Relaxed point defects in TaNaN2 (I-42d)

Each is one defect in a periodic cell, named by the atoms that it adds and removes. Nearby atoms may have rearranged, and its site needn't be the most stable one. Unless it was free, the lattice is the bulk crystal's, which may come from another functional.

One Ta vacancy (N32Na16Ta15, net moment 1 μB), relaxed in r2SCAN:
63
Lattice="-10.6651 0 0 0 -10.6651 0 5.3326 5.3326 8.7788" pbc="T T T"
Ta -5.333 -5.333 0
Ta 0 -5.333 0.023
Na -7.974 -7.926 0.123
Na -2.691 -2.739 0.123
N -4.427 -9.318 1.043
N -0.891 -6.771 1.016
N -9.774 -3.894 1.016
N -6.238 -1.347 1.043
N -6.212 -6.657 1.102
N -4.453 -4.008 1.102
N -0.065 -0.645 1.533
N 0.065 0.645 1.533
Na -8.114 -0.151 2.11
Na -2.551 0.151 2.11
Ta -0.186 -8.198 2.175
Ta -5.349 -8.029 2.165
Na -7.995 -5.316 2.236
Na -2.67 -5.349 2.236
Ta -5.316 -2.636 2.165
Ta 0.186 -2.467 2.175
N 1.283 -7.313 3.096
N -1.283 -3.353 3.096
N -3.964 -1.652 3.132
N -6.701 1.652 3.132
N -4.108 -7.129 3.346
N -6.557 -3.536 3.346
N 1.446 -1.935 3.513
N -1.446 1.935 3.513
Ta -2.602 -2.502 4.221
Ta -8.063 2.502 4.221
Na -5.333 -5.333 4.389
Na 0 -5.333 4.389
Na -5.333 0 4.389
Na 0 0 4.39
Ta -7.835 -2.731 4.558
Ta -2.831 2.731 4.558
N -7.267 -6.779 5.265
N -3.398 -3.887 5.265
N -1.797 -1.225 5.433
N 1.797 1.225 5.433
N -6.984 -1.368 5.647
N -3.681 1.368 5.647
N -1.98 -6.616 5.683
N 1.98 -4.049 5.683
Na -0.017 -2.663 6.543
Na 0.017 2.663 6.543
Ta 2.866 -5.518 6.603
Ta -2.866 -5.147 6.603
Ta -2.696 0.016 6.614
Ta 2.696 -0.016 6.614
Na -5.182 -2.782 6.669
Na -5.483 2.782 6.669
N -4.687 -5.398 7.245
N -5.978 -5.267 7.245
N -3.985 -0.906 7.736
N 1.325 -0.879 7.677
N -1.325 0.879 7.677
N 3.985 0.906 7.736
N -1.439 -4.441 7.763
N 1.439 4.441 7.763
Na 2.593 -2.641 8.656
Na -2.593 2.641 8.656
Ta 0 -5.333 8.756
